Relaxed structures: LaBrI2

Sheets with different numbers of (010) layers were taken from layered LaBrI2, stacked as in the bulk. Indices refer to the conventional cell of the ordered crystal (Cmcm). Each sheet stands free in vacuum, and its atoms and in-plane lattice relaxed.

LaBrI2 (Cmcm), relaxed in rVV10 (our DFT code):
{"group": "Cmcm", "cell": {"a": 4.363, "b": 13.652, "c": 10.039}, "sites": [["Br", "4c", 0, 0.4109, 0.25], ["I", "8f", 0, 0.1368, 0.0635], ["La", "4c", 0, 0.2393, 0.75]]}

LaBrI2 (Cmcm), relaxed in r2SCAN+D3(BJ) (our DFT code):
{"group": "Cmcm", "cell": {"a": 4.342, "b": 13.785, "c": 9.981}, "sites": [["Br", "4c", 0, 0.406, 0.25], ["I", "8f", 0, 0.1391, 0.0635], ["La", "4c", 0, 0.2403, 0.75]]}

A sheet of LaBrI2 (Cmcm), 1 layer, relaxed in HSE06+D3 (VASP):
8
Lattice="4.3481 0 0 0 9.9544 0 0 0 17.3939" pbc="T T F"
Br 2.174 7.466 6.591
I 0 0.631 7.153
I 0 4.347 7.153
La 0 7.466 8.578
La 2.174 2.489 8.816
I 2.174 5.608 10.241
I 2.174 9.324 10.241
Br 0 2.489 10.803

A sheet of LaBrI2 (Cmcm), 1 layer, relaxed in rVV10 (our DFT code):
8
Lattice="4.3703 0 0 0 10.0254 0 0 0 17.3939" pbc="T T F"
Br 2.185 7.519 6.564
I 0 0.62 7.115
I 0 4.392 7.115
La 0 7.519 8.589
La 2.185 2.506 8.805
I 2.185 5.633 10.279
I 2.185 9.405 10.279
Br 0 2.506 10.83

A sheet of LaBrI2 (Cmcm), 1 layer, relaxed in r2SCAN+D3(BJ) (our DFT code):
8
Lattice="4.3531 0 0 0 9.9932 0 0 0 17.3939" pbc="T T F"
Br 2.177 7.495 6.601
I 0 0.622 7.137
I 0 4.374 7.137
La 0 7.495 8.595
La 2.177 2.498 8.799
I 2.177 5.619 10.257
I 2.177 9.371 10.257
Br 0 2.498 10.793

A sheet of LaBrI2 (Cmcm), 2 layers, relaxed in HSE06+D3 (VASP):
16
Lattice="4.346 0 0 0 9.9473 0 0 0 24.22" pbc="T T F"
Br 2.173 7.46 6.443
I 0 0.633 7.015
I 0 4.34 7.015
La 0 7.46 8.432
La 2.173 2.487 8.681
I 2.173 5.605 10.087
I 2.173 9.316 10.087
Br 0 2.487 10.675
Br 0 7.46 13.545
I 2.173 0.631 14.133
I 2.173 4.343 14.133
La 2.173 7.46 15.539
La 0 2.487 15.788
I 0 5.607 17.205
I 0 9.314 17.205
Br 2.173 2.487 17.777

A sheet of LaBrI2 (Cmcm), 2 layers, relaxed in rVV10 (our DFT code):
16
Lattice="4.3649 0 0 0 10.0315 0 0 0 24.22" pbc="T T F"
Br 2.182 7.524 6.523
I 0 0.631 7.111
I 0 4.385 7.111
La 0 7.524 8.554
La 2.182 2.508 8.814
I 2.182 5.644 10.237
I 2.182 9.403 10.237
Br 0 2.508 10.863
Br 0 7.524 13.357
I 2.182 0.629 13.983
I 2.182 4.387 13.983
La 2.182 7.524 15.406
La 0 2.508 15.666
I 0 5.647 17.109
I 0 9.401 17.109
Br 2.182 2.508 17.697

A sheet of LaBrI2 (Cmcm), 2 layers, relaxed in r2SCAN+D3(BJ) (our DFT code):
16
Lattice="4.3466 0 0 0 9.9875 0 0 0 24.22" pbc="T T F"
Br 2.173 7.491 6.532
I 0 0.63 7.099
I 0 4.364 7.099
La 0 7.491 8.531
La 2.173 2.497 8.772
I 2.173 5.622 10.186
I 2.173 9.359 10.186
Br 0 2.497 10.784
Br 0 7.491 13.436
I 2.173 0.628 14.034
I 2.173 4.366 14.034
La 2.173 7.491 15.448
La 0 2.497 15.689
I 0 5.624 17.121
I 0 9.358 17.121
Br 2.173 2.497 17.688
